Relaxed surfaces of SrIrO3 (Pnma)

Miller indices refer to the conventional cell with roughly a = 5.7 Å, b = 7.9 Å, c = 5.6 Å. A slab's termination, or an adsorbate's site, needn't be the most stable one. Unless it was free, the lattice is the bulk crystal's, which may come from another functional.

A (131) slab (20 Ir, 60 O and 20 Sr atoms, net moment 21.2 μB), relaxed in r2SCAN with the first 41 atoms held:
100
Lattice="7.9016 0 0 3.9222 14.2343 0 0 0 27.5912" pbc="T T F"
O 8.239 2.889 11.644
O 8.148 5.745 11.747
Sr 9.739 12.721 11.841
Sr 5.734 12.677 11.87
O 5.936 1.184 12.049
O 3.605 5.251 12.076
O 4.279 8.025 12.233
Ir 3.96 1.076 12.486
Ir 7.911 1.076 12.486
O 7.564 8.36 12.739
O 1.985 0.967 12.923
O 8.238 11.135 12.896
Sr 2.104 3.664 13.131
Sr 6.108 3.709 13.101
O 3.695 10.64 13.225
O 11.506 13.496 13.328
O 5.926 6.103 13.511
Ir 3.951 6.548 13.58
Ir 7.902 6.548 13.58
O 1.975 6.993 13.648
O 8.22 13.834 13.832
O 4.207 2.455 13.935
Sr 5.797 9.431 14.029
Sr 9.695 9.387 14.058
O 5.917 12.129 14.237
O 7.565 1.961 14.264
O 8.239 4.736 14.421
Ir 3.941 12.02 14.674
Ir 7.892 12.02 14.674
O 3.623 5.07 14.927
O 4.297 7.845 15.084
O 9.868 11.911 15.111
Sr 2.167 0.419 15.289
Sr 6.065 0.374 15.319
O 7.655 7.35 15.413
O 7.564 10.207 15.515
O 1.985 2.813 15.699
Ir 3.96 3.258 15.768
Ir 7.911 3.258 15.768
O 5.936 3.703 15.836
O 4.279 10.544 16.02
O 3.809 12.12 7.856
O 3.91 0.914 8.28
O 7.738 3.297 8.846
Sr 10.033 10.644 8.938
Sr 5.832 10.692 8.94
O 5.928 13.225 9.062
Ir 3.945 13.488 9.075
Ir 7.869 13.588 9.25
O 4.244 6.047 9.352
O 9.881 13.61 9.4
Sr 1.903 1.966 9.474
O 4.038 9.056 9.625
Sr 5.875 1.889 9.666
O 2.024 4.553 9.821
O 7.66 8.759 9.793
O 8.029 11.436 10.008
Ir 7.941 4.478 10.243
Ir 3.995 4.507 10.296
O 0.321 0.343 10.67
O 5.961 4.365 10.714
Sr 2.221 7.062 10.712
O 3.658 11.54 10.659
Sr 6.052 7.124 10.779
O 3.71 2.558 11.077
O 7.692 13.832 11.199
O 9.842 9.403 11.339
Ir 3.913 9.814 11.414
Ir 7.877 9.865 11.357
O 5.903 10.286 11.405
O 4.165 13.396 16.008
Sr 1.895 6.319 16.131
Sr 5.789 6.14 16.164
O 4.33 1.514 16.509
O 9.881 8.863 16.507
O 7.661 12.887 16.531
Ir 7.869 8.82 16.94
Ir 3.973 8.847 17.025
O 8.522 4.495 17.149
O 7.648 1.777 17.186
O 5.896 8.872 17.411
Sr 9.995 11.449 17.522
Sr 6.006 11.419 17.615
O 3.73 3.955 17.671
O 1.948 0.315 17.905
O 9.82 13.917 17.905
Ir 3.926 0.017 18.034
O 8.031 7.225 18.027
Ir 11.808 14.185 18.023
O 8.079 10.149 18.215
O 3.774 7.505 18.316
Sr 5.802 2.799 18.484
O 5.79 5.374 18.483
Ir 3.756 5.676 18.537
Sr 1.82 2.706 18.591
Ir 7.861 5.466 18.742
O 4.089 12.517 18.769
O 1.954 5.478 19.188
O 4.003 1.292 19.348
O 7.729 3.871 19.656

A (221) slab (20 Ir, 60 O and 20 Sr atoms, net moment 21.6 μB), relaxed in r2SCAN with the first 40 atoms held:
100
Lattice="9.6659 0 0 3.2375 12.0575 0 0 0 26.6956" pbc="T T F"
O 1.169 1.941 11.257
O 8.076 2.642 11.499
Sr 3.326 3.039 11.536
Ir 11.261 6.022 11.711
Ir 8.047 12.051 11.711
Sr 9.531 9.006 11.886
O 4.78 9.403 11.923
O 11.687 10.104 12.165
O 10.069 4.511 12.343
O 5.731 3.943 12.49
Sr 4.944 11.72 12.62
O 3.162 5.181 12.661
O 7.349 10.407 12.668
Ir 9.643 2.577 12.767
Ir 6.428 8.605 12.767
Sr 7.912 5.49 12.913
O 5.507 6.803 12.866
O 9.695 12.03 12.872
O 3.889 1.21 13.044
O 9.217 0.642 13.191
O 10.835 7.106 13.369
O 8.076 7.807 13.611
Sr 3.326 8.204 13.647
Ir 4.81 5.159 13.822
Ir 11.261 11.188 13.822
Sr 6.293 2.114 13.997
O 1.543 2.511 14.034
O 8.45 3.213 14.276
O 10.069 9.677 14.454
O 5.731 9.108 14.601
Sr 1.707 4.829 14.732
O 4.112 3.515 14.779
O 3.162 10.347 14.773
Ir 3.191 1.714 14.878
Ir 9.643 7.742 14.878
O 6.457 5.138 14.984
Sr 7.912 10.656 15.025
O 5.507 11.969 14.977
O 3.889 6.376 15.155
O 9.217 5.808 15.302
O 3.005 4.708 7.284
O 8.506 10.572 7.601
Sr 5.713 0.859 8.222
O 0.725 1.147 8.214
Ir 3.64 3.439 8.291
Ir 10.041 9.849 8.343
O 10.895 11.478 8.313
O 3.296 1.651 8.385
O 9.172 5.501 8.52
Sr 11.28 6.77 8.467
O 8.962 8.2 8.662
O 7.268 2.596 9.027
Sr 6.828 9.624 9.202
Ir 1.849 0.346 9.287
O 4.559 8.521 9.31
O 11.497 9.123 9.363
Sr 9.643 3.317 9.493
O 4.737 3.988 9.709
Ir 8.308 6.584 9.762
O 2.032 5.027 10.152
O 3.872 11.241 10.218
O 7.144 5.193 10.361
O 8.968 10.98 10.465
O 6.497 12.033 10.505
Ir 6.463 3.342 10.595
Sr 4.949 6.408 10.555
Ir 3.336 9.31 10.56
Sr 8.046 0.198 10.716
O 5.444 1.608 10.699
O 9.992 7.039 10.65
O 7.239 7.907 10.97
O 2.909 7.448 11.227
O 7.498 0.051 15.627
O 4.849 0.86 15.634
Sr 9.621 1.256 15.729
Ir 4.817 10.372 15.949
Ir 8.003 4.282 15.965
Sr 6.122 7.306 16.218
O 11.132 7.588 16.222
O 6.767 2.741 16.333
O 8.358 8.254 16.414
O 2.522 2.227 16.723
O 3.99 8.75 16.795
Sr 11.509 10.12 16.966
O 6.515 10.262 17.108
Ir 6.078 1.077 17.189
O 9.388 3.528 17.206
Sr 5.047 4.167 17.24
Ir 3.088 6.997 17.19
O 4.027 11.554 17.283
Ir 1.559 3.709 17.37
O 7.386 5.349 17.448
Ir 8.344 9.718 17.746
Sr 9.477 6.566 17.884
O 2.164 5.371 17.996
O 4.592 6.439 18.068
Sr 3.066 0.378 18.197
O 8.659 11.541 18.252
O 5.116 2.032 18.47
O 9.852 9.006 18.519
